Relaxed structures: amorphous Ge59W22Hf19 oxide

A learned potential made each cell by melting and quenching, and DFT then relaxed it at 0 K.

A cell of the glass, with its volume free (Ge18Hf6O69W7), relaxed in r2SCAN+rVV10:
100
Lattice="11.605 0 0 0 11.605 0 0 0 11.605" pbc="T T T"
O 8.397 7.583 -0.001
Ge 8.974 0.104 0.127
O 5.985 2.422 0.108
Ge 6.012 0.694 0.232
O 1.708 9.462 0.209
O 9.332 10.028 0.207
Hf 6.695 6.723 0.361
O 1.861 6.64 0.483
W 0.612 2.135 0.553
O 10.986 7.932 0.592
O 10.986 3.157 1.145
W 1.071 8.015 1.109
O 0.042 0.565 1.532
O 5.587 8.024 1.483
O 2.126 2.481 1.59
O 8.854 0.763 1.717
O 6.209 0.115 1.85
O 7.072 5.87 2.27
O 7.93 8.885 2.608
Ge 10.313 0.545 2.692
O 4.543 1.69 2.823
O 1.218 7.976 2.976
Ge 6.227 8.548 3.003
Ge 2.876 2.116 3.135
O 10.278 10.518 3.342
W 5.618 0.279 3.612
O 5.438 10.057 3.617
Ge 9.134 9.282 3.799
O 2.093 0.737 3.894
O 10.231 1.773 3.858
O 7.791 3.451 3.897
W 7.168 5.145 3.932
O 2.787 3.46 4.218
O 7.146 0.76 4.32
O 10.317 8.064 4.337
O 6.043 7.57 4.416
Ge 1.621 7.176 4.51
O 3.325 7.109 4.56
O 0.983 5.539 4.719
O 5.573 4.988 4.8
O 8.287 6.01 4.901
O 4.385 0.398 5.024
Hf 8.741 2.115 5.179
O 8.232 9.552 5.248
Ge 1.974 4.314 5.494
W 2.561 0.057 5.626
O 0.812 10.998 5.67
Hf 4.855 6.684 5.752
O 0.928 7.999 5.937
Ge 10.814 8.265 5.997
O 9.583 3.699 6.053
O 9.968 0.869 6.311
O 3.247 10.151 6.409
O 0.89 3.336 6.498
O 3.279 4.939 6.521
O 7.428 1.976 6.724
O 2.381 1.272 6.83
O 4.851 2.663 6.769
Ge 11.118 11.351 6.839
O 10.349 9.743 6.92
O 9.605 7.426 7.01
Ge 10.891 3.698 7.118
O 6.688 7.738 7.214
Hf 8.037 9.201 7.159
O 6.829 10.706 7.236
O 3.938 7.587 7.284
O 5.487 5.495 7.501
Ge 7.105 0.702 7.808
W 4.374 3.876 7.842
O 11.027 5.22 7.943
Ge 3.465 9.097 7.858
O 0.337 0.077 8.364
Ge 9.714 6.267 8.359
O 10.876 2.518 8.507
Ge 6.533 6.541 8.51
O 8.683 0.43 8.642
O 8.093 5.685 8.601
O 2.896 3.202 8.654
O 2.007 9.122 8.767
O 4.743 9.816 8.843
O 5.721 1.005 8.886
Hf 1.457 1.782 9.053
O 2.857 0.231 9.153
O 8.55 8.964 9.223
O 5.502 3.748 9.313
Ge 9.441 1.825 9.351
Ge 4.534 11.44 9.435
O 8.224 3.025 9.657
O 10.345 7.028 9.784
O 11.075 9.576 10.019
Hf 1.22 10.403 10.023
O 5.971 7.013 10.064
Ge 6.755 3.462 10.527
O 0.993 3.047 10.584
W 9.616 8.571 10.624
O 1.113 0.681 10.804
O 7.419 0.163 10.949
O 10.105 1.186 10.854
O 4.616 11.49 11.193
O 7.054 4.871 11.414

A cell of the glass, with its volume free (Ge19Hf6O71W7), relaxed in r2SCAN+rVV10:
103
Lattice="11.7842 0 0 0 11.7842 0 0 0 11.7842" pbc="T T T"
O 11.657 11.651 0.138
O 4.985 1.205 0.189
W 1.003 3.236 0.193
O 10.854 6.684 0.33
O 5.837 7.027 0.338
O 6.236 4.309 0.509
O 8.566 0.09 0.84
O 1.444 4.998 0.834
Ge 6.614 8.542 0.803
O 1.572 9.164 0.758
O 2.611 2.685 0.884
Hf 4.561 3.017 0.871
O 10.199 9.559 1.081
Ge 10.197 11.32 1.072
O 8.742 5.377 1.211
O 11.69 2.516 1.284
O 5.564 9.695 1.509
Ge 7.435 4.425 1.825
Ge 10.209 6.058 1.839
O 7.87 7.973 1.851
O 3.932 5.116 2.13
O 8.036 2.854 2.224
Ge 2.209 5.481 2.333
Ge 9.32 8.773 2.373
O 6.293 0.232 2.604
O 10.278 0.485 2.591
Hf 8.142 0.969 2.644
O 11.098 4.787 2.615
O 1.803 7.097 2.733
O 3.421 10.214 2.677
O 5.063 2.915 2.782
Hf 1.829 9.101 2.754
O 10.253 7.409 2.961
O 0.423 10.409 3.043
O 6.626 5.242 3.153
W 5.165 10.685 3.162
O 1.968 1.239 3.285
Ge 5.045 4.543 3.473
O 8.853 10.03 3.461
Hf 0.185 0.444 3.743
O 1.694 4.442 3.663
O 4.469 7.294 4.097
O 11.18 2.401 4.268
W 11.677 4.111 4.27
O 5.965 9.666 4.275
O 4.336 0.007 4.502
O 8.264 0.541 4.638
Ge 2.924 0.994 4.726
O 2.271 8.909 4.882
Ge 9.111 10.865 4.976
O 4.518 4.755 5.079
O 6.87 3.073 5.194
O 10.576 5.011 5.231
O 10.78 11.356 5.281
W 3.364 7.582 5.385
O 1.46 0.199 5.546
O 2.384 6.138 5.696
O 3.33 2.278 5.768
O 1.03 3.869 5.952
O 8.801 9.63 6.186
Hf 3.158 4.162 6.379
W 6.785 3.047 6.896
Hf 0.15 11.636 7.003
O 4.19 7.788 7.074
O 11.198 1.71 7.205
O 0.163 9.576 7.339
Ge 0.257 3.195 7.384
O 5.149 3.482 7.37
O 7.377 1.401 7.534
O 8.077 4.189 7.573
Ge 8.955 9.781 7.906
O 10.934 4.372 8.03
O 1.864 2.969 8.129
O 3.158 5.282 8.075
O 9.685 11.461 8.134
Ge 3.397 6.932 8.434
O 1.426 0.136 8.479
O 7.318 9.796 8.495
O 1.927 7.949 8.556
O 10.013 8.67 8.733
Ge 8.572 0.939 8.783
Ge 9.382 4.042 8.768
W 0.188 8.549 8.835
Ge 2.115 1.554 9.178
O 9.302 2.393 9.402
O 3.823 1.378 9.469
O 11.597 6.856 9.499
O 6.435 5.304 9.688
O 9.261 5.281 9.986
O 4.253 6.983 9.965
O 7.663 0.238 10.084
O 0.468 9.72 10.127
Ge 6.856 10.453 10.065
O 5.129 10.673 10.174
O 1.151 2.018 10.558
Ge 10.838 5.759 10.641
Ge 4.195 0.24 10.78
O 11.685 4.256 10.756
W 5.313 5.711 10.903
O 4.101 4.381 11.077
O 7.402 9.242 11.178
O 2.586 11.448 11.173
Ge 1.186 10.527 11.611

A cell of the glass, with its volume free (Ge19Hf6O71W7), relaxed in r2SCAN+rVV10:
103
Lattice="11.9117 0 0 0 11.9117 0 0 0 11.9117" pbc="T T T"
O 8.879 1.169 0.143
O 1.367 10.436 0.074
O 7.781 10.391 0.317
O 3.843 2.63 0.493
O 4.335 10.798 0.492
O 5.492 5.309 0.624
W 4.289 0.969 0.723
O 10.026 3.948 0.672
O 11.313 8.5 0.742
Ge 11.652 10.214 0.666
Ge 2.739 10.572 1.146
O 2.531 5.679 1.151
O 8.092 5.46 1.513
O 2.729 0.42 1.627
Ge 4.093 5.29 1.768
Hf 6.674 6.788 1.757
Ge 7.563 9.814 1.954
Ge 9.543 4.763 2.148
O 5.352 1.293 2.225
O 8.621 8.371 2.247
O 6.113 8.843 2.176
O 11.239 11.048 2.158
O 2.657 9.249 2.276
O 4.652 6.823 2.467
O 10.515 6.122 2.716
O 3.997 3.955 2.894
O 7.548 11.14 3.034
Hf 4.329 8.847 3.23
Ge 9.932 7.664 3.267
Ge 5.053 2.636 3.351
O 9.471 3.533 3.379
O 6.604 3.43 3.467
O 11.33 8.655 3.528
O 6.98 6.482 3.728
Ge 11.208 10.385 3.798
O 4.496 10.731 3.824
Ge 8.095 3.132 4.368
O 4.359 1.765 4.695
O 9.772 10.761 4.694
O 0.661 10.899 4.71
O 8.194 1.519 4.903
O 9.295 7.448 4.894
Hf 7.955 11.49 4.933
O 4.05 8.025 4.977
Ge 4.418 0.03 5.083
Ge 6.821 5.651 5.217
O 5.155 5.027 5.447
O 7.937 4.363 5.619
O 7.176 9.595 5.633
Ge 8.114 8.156 5.933
O 5.977 11.762 5.909
O 3.098 11.551 6.135
O 0.606 2.469 6.171
O 7.028 6.882 6.475
Hf 1.352 10.711 6.507
Ge 3.657 8.349 6.626
O 2.784 4.153 6.862
O 2.072 8.935 6.879
W 4.193 5.088 7.023
O 10.081 1.673 7.153
O 8.227 11.573 7.165
O 8.967 8.812 7.324
O 3.679 6.78 7.448
O 4.841 9.333 7.398
O 11.531 9.699 7.387
O 11.194 6.933 7.504
W 11.878 1.856 7.613
Hf 6.349 10.493 7.562
O 0.714 0.243 7.815
W 10.593 8.384 8.145
O 3.627 1.935 8.189
O 5.243 4.516 8.322
W 8.738 0.958 8.373
O 7.678 2.288 8.368
O 5.608 0.029 8.701
O 0.59 2.933 8.96
O 6.923 9.384 9.28
W 4.642 1.397 9.447
O 8.873 7.373 9.361
O 10.336 1.127 9.48
O 5.985 6.698 9.514
O 8.087 11.867 9.827
O 11.177 8.538 9.9
O 10.315 3.994 9.995
W 7.289 7.793 10.024
O 5.501 2.836 10.16
Hf 5.603 4.824 10.423
O 3.621 5.285 10.467
Ge 11.81 3.267 10.58
O 3.528 0.749 10.691
O 7.663 4.91 10.685
O 1.155 6.878 10.9
Ge 10.399 0.784 11.234
Ge 9.317 4.839 11.198
Ge 11.452 7.44 11.261
O 1.082 4.15 11.427
Ge 2.158 5.504 11.356
O 10.653 10.984 11.364
Ge 7.582 0.081 11.542
O 10.106 6.395 11.512
O 5.996 0.741 11.606
O 11.729 1.831 11.605
O 7.192 7.733 11.82

A cell of the glass, with its volume free (Ge18Hf6O69W7), relaxed in r2SCAN+rVV10:
100
Lattice="11.6895 0 0 0 11.6895 0 0 0 11.6895" pbc="T T T"
O 2.3 0.524 0.102
O 2.745 6.938 0.192
O 3.873 9.633 0.179
O 7.056 8.351 0.44
O 5.31 6.01 0.658
Hf 9.93 3.642 1.05
O 8.622 5.643 1.154
Ge 3.63 5.875 1.225
O 3.075 4.197 1.365
Ge 3.118 0.787 1.576
O 4.504 1.846 1.609
Ge 3.53 9.584 1.842
O 11.122 2.386 2.004
O 10.416 7.763 2.111
O 8.305 2.974 2.299
O 1.827 9.176 2.275
O 5.588 4.059 2.47
O 2.199 1.928 2.634
Ge 3.914 3.223 2.583
W 9.186 6.468 2.609
O 3.546 11.154 2.606
O 10.472 5.063 2.744
O 0.94 6.711 2.692
O 4.631 8.566 2.692
O 3.58 6.04 3.003
W 0.303 8.475 2.979
Ge 0.615 2.382 3.237
O 8.054 7.847 3.196
W 7.129 3.814 3.325
O 11.126 10.128 3.346
O 7.873 5.379 3.739
O 8.462 11.616 3.838
Ge 4.178 7.39 3.916
O 0.886 3.85 4.067
O 3.968 3.043 4.341
Hf 0.22 5.697 4.262
O 0.101 1.164 4.504
O 5.747 6.959 4.565
Ge 7.012 8.142 4.59
O 9.96 6.364 4.704
O 0.26 7.99 4.671
O 6.43 9.769 4.723
Hf 10.204 11.313 4.706
O 6.797 2.977 4.829
Ge 7.16 11.326 5.007
O 3.055 7.939 5.088
O 5.823 0.65 5.316
Hf 4.988 2.328 5.888
O 10.481 9.753 5.91
O 7.981 7.92 6.025
O 0.688 5.557 6.212
Ge 9.082 6.599 6.224
Ge 0.509 1.29 6.335
O 8.411 11.361 6.32
O 10.591 0.656 6.605
O 3.874 10.325 6.592
O 1.598 11.65 6.611
O 8.24 5.181 6.735
O 1.137 2.794 6.794
Hf 3.283 8.405 7.041
O 8.918 2.549 7.087
O 1.233 8.472 7.052
O 3.847 1.302 7.247
O 3.216 4.655 7.217
O 4.768 7.072 7.207
O 5.739 3.475 7.314
Ge 1.469 4.463 7.289
W 11.195 8.787 7.251
O 10.208 7.237 7.432
Ge 8.883 0.86 7.581
W 3.078 11.411 7.841
Ge 8.727 4.044 7.976
O 7.064 0.886 8.202
Ge 3.965 5.919 8.237
O 10.206 4.691 8.593
O 2.973 9.648 8.723
O 11.04 9.7 8.682
O 2.736 7.061 8.797
Ge 5.913 3.797 9.003
O 1.18 4.619 9.015
O 1.837 0.202 9.196
O 9.413 0.358 9.16
O 4.563 11.461 9.223
O 7.629 3.815 9.315
O 11.385 2.301 9.45
O 4.896 5.122 9.5
W 6.005 0.743 9.653
Ge 11.383 4.041 9.727
O 5.43 2.447 10.069
O 4.981 7.985 10.103
O 7.417 6.409 10.174
Ge 10.336 1.221 10.376
Hf 2.983 8.406 10.49
Ge 1.248 11.229 10.744
O 1.346 9.525 10.922
O 6.791 0.042 10.987
O 11.327 0.054 11.197
W 6.231 7.183 11.171
O 11.103 4.478 11.376
O 9.411 2.226 11.452

A cell of the glass, with its volume free (Ge19Hf6O71W7), relaxed in r2SCAN+rVV10:
103
Lattice="11.7626 0 0 0 11.7626 0 0 0 11.7626" pbc="T T T"
O 2.19 1.555 0.098
O 3.704 10.682 0.135
O 7.176 8.374 0.348
O 9.373 2.165 0.435
Ge 7.365 10.062 0.6
O 1.119 9.033 0.917
Ge 6.42 6.93 0.983
O 7.523 5.56 1.189
Ge 2.598 9.983 1.238
O 8.973 10.348 1.282
O 3.575 5.694 1.534
Hf 10.177 0.542 1.563
Ge 1.689 1.279 1.735
O 6.392 11.005 1.802
O 1.705 11.301 2.037
O 0.017 1.629 2.052
O 10.206 5.178 2.328
O 3.106 8.68 2.354
O 5.593 7.254 2.475
O 11.147 7.735 2.517
Ge 8.567 5.764 2.594
Ge 1.06 8.346 2.569
O 3.008 1.791 2.841
O 8.485 7.488 2.795
O 8.451 0.859 2.881
Hf 9.632 9.04 3.012
O 1.595 6.707 3.11
O 10.859 10.945 3.071
Hf 3.798 6.927 3.178
W 11.685 5.656 3.387
O 4.031 10.993 3.414
W 7.114 11.595 3.408
O 0.761 4.163 3.5
O 7.886 10.012 3.787
O 4.075 4.881 3.853
O 5.73 0.985 3.968
O 8.051 4.837 3.985
O 1.153 9.343 4.052
W 3.596 0.676 4.228
Ge 0.427 10.9 4.278
O 1.853 0.248 4.64
O 10.212 8.803 4.872
O 11.046 5.973 4.952
O 3.854 7.396 5.083
O 4.085 2.422 5.273
W 4.727 4.2 5.337
O 6.364 3.273 5.5
O 7.203 11.599 5.475
Ge 7.709 5.411 5.609
O 5.938 5.615 5.65
O 8.143 7.092 5.728
O 5.99 9.109 5.846
O 11.371 11.269 5.791
O 4.339 0.059 6.062
Ge 9.456 8.085 6.243
Hf 6.093 1.436 6.252
Ge 4.566 8.254 6.379
Ge 7.2 10.154 6.517
O 3.742 4.611 6.826
O 8.522 4.636 6.938
O 3.325 9.349 6.943
O 8.695 9.506 7.022
O 7.852 1.869 7.096
Ge 3.462 11.012 7.379
Ge 0.305 11.084 7.382
O 1.912 0.039 7.472
O 10.266 7.417 7.633
O 4.953 7.163 7.728
O 0.485 9.368 7.759
Ge 8.001 3.338 8.001
Ge 3.771 5.927 8.032
O 2.176 6.611 8.048
O 6.553 10.943 7.952
O 5.386 1.561 8.165
O 11.097 0.093 8.63
Ge 11.182 8.382 8.764
O 6.599 3.838 8.91
O 4.147 11.146 8.991
O 9.303 3.232 9.229
O 1.024 4.441 9.366
O 4.041 4.898 9.425
W 6.254 0.159 9.529
O 2.885 2.228 9.551
Hf 4.926 3.025 9.6
Ge 1.393 6.136 9.567
O 7.636 1.147 9.689
O 0.054 7.173 9.842
O 10.494 9.488 9.95
Ge 11.394 10.993 10.17
O 1.377 10.969 10.28
Ge 1.65 3.144 10.445
Hf 3.04 0.221 10.524
O 5.077 1.132 10.642
O 0.036 2.362 10.578
W 10.139 3.088 10.839
O 2.607 6.56 10.788
O 6.758 10.676 10.821
O 10.386 4.674 11.385
O 4.816 3.761 11.489
O 5.298 6.455 11.475
W 3.789 5.302 11.603
O 10.803 11.72 11.603
O 2.216 4.169 11.726

A cell of the glass, with its volume free (Ge19Hf6O71W7), relaxed in r2SCAN+rVV10:
103
Lattice="11.6217 0 0 0 11.6217 0 0 0 11.6217" pbc="T T T"
O 2.534 3.097 0.04
O 8.859 9.873 0.279
O 10.361 5.983 0.489
O 4.786 0.86 0.629
O 5.005 3.986 0.647
O 6.871 6.003 0.614
O 2.315 6.374 0.69
Hf 0.81 2.201 0.832
O 5.268 9.534 0.813
O 1.969 0.602 0.939
O 9.192 0.917 0.905
O 2.256 9.216 0.941
O 11.476 10.561 0.94
O 10.308 3.312 1.243
Ge 9.821 10.917 1.25
O 7.514 3.274 1.442
O 1.063 4.255 1.544
Ge 11.063 4.911 1.614
Ge 1.529 10.667 1.589
Ge 4.988 11.069 1.584
W 6.222 4.624 1.737
Ge 8.956 2.343 1.864
O 6.559 11.445 2.302
O 9.294 7.686 2.428
O 0.033 1.598 2.597
O 5.371 6.204 2.639
O 3.589 10.801 2.601
O 9.351 10.615 2.918
O 7.841 5.388 3.058
O 5.556 3.947 3.338
O 10.701 5.39 3.302
Ge 7.645 10.515 3.272
O 1.152 10.67 3.384
O 8.881 2.054 3.582
W 9.175 6.425 3.551
O 7.182 8.893 3.668
Ge 0.5 0.647 3.944
W 5.239 5.619 4.409
O 4.546 1.299 4.564
Hf 3.277 10.82 4.618
O 2.05 1.051 4.652
O 7.626 11.49 4.746
O 3.589 5.545 4.809
O 5.228 10.511 4.886
O 10.74 0.617 5.019
O 8.672 7.153 5.179
Ge 5.977 0.445 5.343
O 5.82 7.206 5.275
Ge 7.22 8.237 5.282
W 9.074 1.435 5.368
O 6.239 4.61 5.629
O 2.869 9.161 5.582
O 7.003 1.978 5.654
Ge 3.382 1.831 5.842
O 2.446 3.307 5.998
O 9.514 2.887 6.124
O 0.036 4.798 6.299
O 3.257 0.207 6.58
Ge 6.158 3.241 6.703
O 7.566 9.142 6.712
O 8.787 0.319 6.86
O 4.741 2.239 7.029
W 1.349 4.195 7.198
O 6.063 11.541 7.17
Ge 2.689 8.743 7.256
O 1 8.327 7.366
Ge 7.645 10.753 7.441
O 4.651 4.687 7.657
O 3.877 7.461 7.758
O 7.348 3.57 7.901
O 2.198 5.567 7.999
O 10.919 0.889 8.05
O 0.828 2.952 8.382
O 3.011 9.986 8.415
Hf 4.239 11.524 8.407
O 11.029 6.491 8.676
O 10.162 3.862 8.822
W 4.115 5.905 8.75
Ge 0.167 8.026 8.863
O 7.991 10.471 9.071
W 10.709 2.135 9.2
O 10.584 9.164 9.362
O 5.821 6.076 9.475
O 3.564 1.297 9.55
Ge 7.614 3.129 9.57
O 8.875 1.885 9.7
O 5.298 10.471 9.733
Hf 10.281 5.412 10.098
O 8.821 6.991 10.095
O 6.109 2.563 10.17
O 3.373 5.044 10.203
O 1.324 7.808 10.154
Hf 8.792 9.07 10.157
O 8.143 4.657 10.32
Ge 7.219 6.33 10.549
O 6.815 8.214 10.514
O 0.501 4.642 10.608
O 3.999 7.899 10.591
O 11.504 1.667 10.769
Ge 5.305 9.094 10.755
Hf 4.359 2.274 11.045
Ge 2.006 4.832 11.471
Ge 2.44 7.899 11.454
